Relaxed structures: Fm-3m NaI(100) on I23 Bi12GeO20(100)

5 cells of NaI(100) on 1 of Bi12GeO20(100), with [031] along [001]; the film is strained by +0.2% and +0.2% in the plane and +0.2% along its normal. The learned potential PET-MAD placed the film on the substrate, for up to three pairs of terminations. DFT then relaxed up to 6 Å on each side of the interface, with the rest of the substrate held and the rest of the film rigid, and the same atoms of each slab alone.

The interface (48 Bi, 4 Ge, 30 I, 30 Na and 80 O atoms), relaxed in r2SCAN+rVV10:
192
Lattice="10.1127 0 0 0 10.1127 0 0 0 51.2" pbc="T T F"
O 3.459 5.045 6.728
O 6.66 5.066 6.731
Bi 6.849 0.262 7.229
Bi 5 3.392 7.184
Bi 5.116 6.715 7.184
Bi 3.261 9.844 7.233
O 2.202 8.006 7.548
O 7.903 2.098 7.553
O 0.222 3.726 7.685
O 9.889 6.387 7.685
O 5.136 1.267 7.875
O 4.972 8.838 7.881
Bi 1.959 4.95 8.231
Bi 8.158 5.164 8.237
O 3.146 3.088 8.432
O 6.968 7.024 8.436
Bi 9.818 1.906 8.496
Bi 0.289 8.207 8.498
O 2.481 0.173 9.098
O 7.629 9.938 9.098
O 5.867 3.922 9.196
O 4.243 6.187 9.194
Bi 3.268 1.909 10.23
Bi 6.843 8.205 10.231
O 8.792 2.553 10.271
Ge 5.055 5.056 10.294
O 1.318 7.559 10.269
Bi 6.854 1.759 10.534
O 1.328 2.568 10.517
O 8.782 7.541 10.52
Bi 3.256 8.353 10.533
O 3.977 4.139 11.323
O 6.13 5.974 11.327
O 7.649 0.158 11.757
O 2.467 9.956 11.755
Bi 8.288 4.904 12.14
Bi 1.825 5.208 12.14
Bi 0.152 1.771 12.195
Bi 9.961 8.342 12.195
O 7.036 3.077 12.35
O 3.077 7.036 12.35
O 4.934 1.349 12.87
O 9.99 3.708 12.926
O 0.123 6.405 12.926
O 5.179 8.764 12.87
O 1.98 1.98 13.447
O 8.133 8.133 13.447
Bi 5.208 3.286 13.601
Bi 4.904 6.827 13.601
Bi 3.231 0.152 13.656
Bi 6.881 9.961 13.656
O 2.557 4.934 14.078
O 7.556 5.179 14.078
O 9.09 1.023 14.403
O 1.023 9.09 14.403
O 6.405 2.5 15.304
Bi 1.771 3.231 15.274
Bi 8.342 6.881 15.274
O 3.708 7.613 15.304
Ge 0 0 15.426
O 3.708 2.5 15.549
O 6.405 7.613 15.549
Bi 8.342 3.231 15.578
Bi 1.771 6.881 15.578
O 1.023 1.023 16.449
O 9.09 9.09 16.449
O 7.556 4.934 16.775
O 2.557 5.179 16.775
Bi 6.881 0.152 17.197
Bi 3.231 9.961 17.197
Bi 4.904 3.286 17.251
Bi 5.208 6.827 17.251
O 8.133 1.98 17.406
O 1.98 8.133 17.406
O 0.123 3.708 17.926
O 9.99 6.405 17.926
O 5.179 1.349 17.983
O 4.934 8.764 17.983
O 3.077 3.077 18.503
O 7.036 7.036 18.503
Bi 9.961 1.771 18.657
Bi 1.825 4.904 18.712
Bi 8.288 5.208 18.712
Bi 0.152 8.342 18.657
O 2.5 0.123 19.134
O 7.613 9.99 19.134
O 6.079 4.033 19.459
O 4.033 6.079 19.459
Bi 3.286 1.825 20.33
Bi 6.827 8.288 20.33
O 8.764 2.557 20.36
O 1.349 7.556 20.36
Ge 5.056 5.056 20.483
Bi 6.827 1.825 20.635
O 1.349 2.557 20.605
O 8.764 7.556 20.605
Bi 3.286 8.288 20.635
O 3.975 4.072 21.485
O 6.137 6.04 21.487
O 7.597 0.167 21.874
O 2.514 9.945 21.874
Bi 8.146 4.946 22.225
Bi 1.965 5.165 22.223
Bi 0.149 1.728 22.281
O 6.936 3.201 22.333
O 3.175 6.91 22.332
Bi 9.962 8.385 22.281
O 4.975 1.332 22.987
O 5.136 8.78 22.987
O 9.688 3.559 23.187
O 0.425 6.553 23.187
O 1.984 2.001 23.473
O 8.126 8.11 23.473
Bi 3.299 0.153 23.822
Bi 5.175 3.254 23.831
Bi 4.935 6.857 23.83
Bi 6.812 9.959 23.823
O 2.49 4.957 24.244
O 7.622 5.155 24.246
O 9.28 1.194 24.502
O 0.827 8.917 24.507
O 6.678 2.495 25.185
Bi 8.581 3.271 25.208
Bi 1.529 6.84 25.208
O 3.431 7.618 25.183
O 3.884 2.313 25.45
O 6.225 7.8 25.449
Bi 1.929 2.911 25.451
Bi 8.181 7.203 25.453
Ge 10.109 0 25.56
O 1.326 0.864 26.294
O 8.774 9.253 26.291
Na 5.483 2.6 27.194
Na 4.625 7.508 27.192
I 2.978 4.273 28.297
I 7.125 5.843 28.298
Na 1.969 0.844 28.483
I 8.988 2.174 28.466
I 1.102 7.938 28.465
Na 8.124 9.268 28.48
I 5.045 10.111 28.545
Na 10.107 5.054 28.87
I 1.96 1.066 31.622
I 8.122 9.049 31.621
Na 5.042 0.001 31.69
Na 9.004 2.019 31.716
I 6.033 3.027 31.666
Na 3.087 4.088 31.684
Na 6.996 6.027 31.681
I 4.05 7.087 31.667
Na 1.078 8.095 31.715
I 10.097 5.058 31.812
I 5.039 0.002 34.885
Na 2.006 1.013 34.885
I 9.084 2.025 34.885
Na 6.051 3.036 34.885
I 3.017 4.047 34.885
Na 10.096 5.058 34.885
I 7.062 6.07 34.885
Na 4.028 7.081 34.885
I 0.994 8.092 34.885
Na 8.073 9.104 34.885
Na 5.039 0.002 38.081
I 2.006 1.013 38.081
Na 9.084 2.025 38.081
I 6.051 3.036 38.081
Na 3.017 4.047 38.081
I 10.096 5.058 38.081
Na 7.062 6.07 38.081
I 4.028 7.081 38.081
Na 0.994 8.092 38.081
I 8.073 9.104 38.081
I 5.045 0.001 41.237
I 9.09 2.023 41.237
I 3.023 4.046 41.237
I 7.068 6.069 41.237
I 1 8.091 41.237
Na 2.022 1.018 41.301
Na 6.067 3.04 41.301
Na -0.001 5.063 41.301
Na 4.044 7.085 41.301
Na 8.089 9.108 41.301
Na 5.052 0.002 44.335
Na 9.097 2.025 44.335
Na 3.029 4.047 44.335
Na 7.074 6.07 44.335
Na 1.006 8.092 44.335
I 2.017 1.011 44.511
I 6.062 3.033 44.511
I 10.107 5.056 44.511
I 4.039 7.078 44.511
I 8.084 9.101 44.511

The strained slab of Fm-3m NaI(100) alone (30 I and 30 Na atoms), relaxed in r2SCAN+rVV10:
60
Lattice="10.1127 0 0 0 10.1127 0 0 0 30.24" pbc="T T F"
I 3.789 1.777 7.097
I 7.833 3.799 7.101
I 1.761 5.819 7.095
I 5.805 7.843 7.097
I 9.853 9.867 7.094
Na 6.819 0.773 7.269
Na 0.751 2.787 7.256
Na 4.797 4.814 7.269
Na 8.844 6.837 7.261
Na 2.776 8.855 7.266
Na 3.783 1.776 10.298
Na 7.829 3.8 10.294
Na 1.758 5.822 10.297
Na 5.805 7.843 10.296
Na 9.85 9.866 10.291
I 6.814 0.764 10.363
I 0.746 2.786 10.365
I 4.79 4.811 10.363
I 8.837 6.836 10.363
I 2.769 8.855 10.362
Na 6.809 0.767 13.52
I 3.775 1.778 13.52
Na 0.741 2.789 13.52
I 7.82 3.801 13.52
Na 4.786 4.812 13.52
I 1.752 5.823 13.52
Na 8.831 6.835 13.52
I 5.798 7.846 13.52
Na 2.764 8.857 13.52
I 9.843 9.868 13.52
I 6.809 0.767 16.716
Na 3.775 1.778 16.716
I 0.741 2.789 16.716
Na 7.82 3.801 16.716
I 4.786 4.812 16.716
Na 1.752 5.823 16.716
I 8.831 6.835 16.716
Na 5.798 7.846 16.716
I 2.764 8.857 16.716
Na 9.843 9.868 16.716
Na 6.825 0.771 19.936
I 3.781 1.777 19.872
Na 0.757 2.794 19.936
I 7.826 3.8 19.872
Na 4.802 4.816 19.936
I 1.758 5.822 19.872
Na 8.848 6.839 19.936
I 5.803 7.845 19.872
Na 2.78 8.861 19.936
I 9.848 9.867 19.872
Na 3.787 1.779 22.97
Na 7.832 3.801 22.97
Na 1.765 5.824 22.97
Na 5.81 7.846 22.97
Na 9.855 9.869 22.97
I 6.82 0.764 23.146
I 0.752 2.787 23.146
I 4.797 4.809 23.146
I 8.842 6.832 23.146
I 2.775 8.854 23.146

The interface (48 Bi, 4 Ge, 30 I, 30 Na and 80 O atoms), relaxed in r2SCAN+rVV10:
192
Lattice="10.1127 0 0 0 10.1127 0 0 0 51.84" pbc="T T F"
O 8.972 1.001 6.768
O 1.145 9.11 6.772
Ge 0.001 0 7.607
Bi 8.149 2.859 7.605
Bi 1.971 7.251 7.6
O 6.221 2.245 7.663
O 3.896 7.87 7.67
Bi 1.538 3.21 7.987
Bi 8.581 6.895 7.987
O 3.36 2.311 8.173
O 6.755 7.786 8.172
O 0.919 1.095 8.678
O 9.195 9.016 8.677
O 7.653 5.002 8.835
O 2.462 5.104 8.834
Bi 4.951 3.212 9.248
Bi 6.803 0.087 9.298
Bi 5.166 6.891 9.251
Bi 3.314 10.018 9.299
O 8.195 2.045 9.582
O 1.918 8.063 9.579
O 0.509 3.506 9.92
O 9.601 6.607 9.922
O 5.13 1.319 10.167
O 4.985 8.787 10.169
Bi 9.955 1.7 10.849
Bi 0.159 8.413 10.848
O 3.253 3.267 10.873
Bi 2.003 4.959 10.894
Bi 8.112 5.151 10.896
O 6.859 6.84 10.875
O 2.491 0.169 11.249
O 7.625 9.943 11.248
O 6.146 4.064 11.659
O 3.967 6.046 11.655
Bi 3.286 1.825 12.498
O 8.764 2.557 12.527
O 1.349 7.556 12.527
Bi 6.827 8.288 12.498
Ge 5.056 5.056 12.65
Bi 6.827 1.825 12.802
O 1.349 2.557 12.772
O 8.764 7.556 12.772
Bi 3.286 8.288 12.802
O 4.033 4.033 13.673
O 6.079 6.079 13.673
O 7.613 0.123 13.998
O 2.5 9.99 13.998
Bi 8.288 4.904 14.42
Bi 1.825 5.208 14.42
Bi 0.152 1.771 14.475
Bi 9.961 8.342 14.475
O 7.036 3.077 14.629
O 3.077 7.036 14.629
O 4.934 1.349 15.15
O 5.179 8.764 15.15
O 9.99 3.708 15.206
O 0.123 6.405 15.206
O 1.98 1.98 15.727
O 8.133 8.133 15.727
Bi 3.231 0.152 15.936
Bi 5.208 3.286 15.881
Bi 4.904 6.827 15.881
Bi 6.881 9.961 15.936
O 2.557 4.934 16.358
O 7.556 5.179 16.358
O 9.09 1.023 16.683
O 1.023 9.09 16.683
O 6.405 2.5 17.584
Bi 1.771 3.231 17.554
Bi 8.342 6.881 17.554
O 3.708 7.613 17.584
Ge 0 0 17.706
O 3.708 2.5 17.829
O 6.405 7.613 17.829
Bi 8.342 3.231 17.858
Bi 1.771 6.881 17.858
O 1.023 1.023 18.729
O 9.09 9.09 18.729
O 7.556 4.934 19.055
O 2.557 5.179 19.055
Bi 6.881 0.152 19.477
Bi 4.904 3.286 19.531
Bi 5.208 6.827 19.531
Bi 3.231 9.961 19.477
O 8.133 1.98 19.686
O 1.98 8.133 19.686
O 0.123 3.708 20.206
O 9.99 6.405 20.206
O 5.179 1.349 20.263
O 4.934 8.764 20.263
O 3.077 3.077 20.783
O 7.036 7.036 20.783
Bi 9.961 1.771 20.938
Bi 0.152 8.342 20.938
Bi 1.825 4.904 20.992
Bi 8.288 5.208 20.992
O 2.51 0.148 21.406
O 7.678 9.943 21.362
O 4.03 6.144 21.663
O 5.996 4.038 21.758
Bi 6.814 8.338 22.541
Bi 3.302 1.8 22.572
O 8.763 2.553 22.591
Ge 4.971 5.094 22.711
Bi 6.833 1.841 22.847
O 8.734 7.534 22.842
O 1.265 7.617 22.772
O 1.354 2.53 22.931
Bi 3.237 8.2 23.123
O 3.801 4.123 23.622
O 6.025 6.107 23.718
O 7.651 0.155 24.036
O 2.496 10.005 24.187
Bi 8.56 4.732 24.525
Bi 0.365 1.654 24.618
O 6.947 3.087 24.568
Bi 9.808 8.067 24.61
O 3.336 6.798 24.829
O 5.15 8.924 25.185
Bi 2.618 4.837 25.293
O 4.95 1.498 25.433
O 10.066 6.194 25.377
O 9.774 3.371 25.579
O 7.728 7.95 25.631
Bi 5.621 6.742 25.769
O 2.055 2.087 25.859
Bi 6.849 9.899 25.906
Bi 3.337 0.351 26.074
O 7.299 5.126 26.192
Bi 6.022 3.203 26.456
O 4.416 4.637 26.466
Na 8.779 6.439 27.431
Na 0.662 2.943 27.698
I 9.971 9.905 28.149
I 1.684 5.874 28.717
Na 4.585 4.909 29.041
I 5.793 7.96 29.045
I 3.969 1.785 29.192
Na 2.678 8.833 29.241
I 7.996 3.74 29.289
Na 7.114 0.769 29.428
I 4.772 4.841 32.238
Na 1.674 5.735 32.162
I 8.871 6.906 32.247
Na 3.769 1.796 32.338
I 0.773 2.718 32.271
Na 7.897 3.875 32.349
Na 5.861 7.812 32.307
I 2.771 8.813 32.283
I 6.842 0.748 32.405
Na 9.885 9.866 32.375
Na 6.827 0.761 35.501
I 3.793 1.773 35.501
Na 0.759 2.784 35.501
I 7.838 3.795 35.501
Na 4.804 4.806 35.501
I 1.77 5.818 35.501
Na 8.849 6.829 35.501
I 5.815 7.84 35.501
Na 2.782 8.851 35.501
I 9.86 9.863 35.501
I 6.827 0.761 38.697
Na 3.793 1.773 38.697
I 0.759 2.784 38.697
Na 7.838 3.795 38.697
I 4.804 4.806 38.697
Na 1.77 5.818 38.697
I 8.849 6.829 38.697
Na 5.815 7.84 38.697
I 2.782 8.851 38.697
Na 9.86 9.863 38.697
Na 6.843 0.766 41.917
I 3.799 1.771 41.853
Na 0.775 2.788 41.917
I 7.844 3.794 41.853
Na 4.82 4.811 41.917
I 1.776 5.816 41.853
Na 8.865 6.833 41.917
I 5.821 7.839 41.853
Na 2.798 8.856 41.917
I 9.866 9.862 41.853
Na 3.805 1.773 44.951
Na 7.85 3.795 44.951
Na 1.783 5.818 44.951
Na 5.827 7.84 44.951
Na 9.873 9.863 44.951
I 6.838 0.759 45.127
I 0.77 2.781 45.127
I 4.815 4.804 45.127
I 8.86 6.826 45.127
I 2.793 8.849 45.127
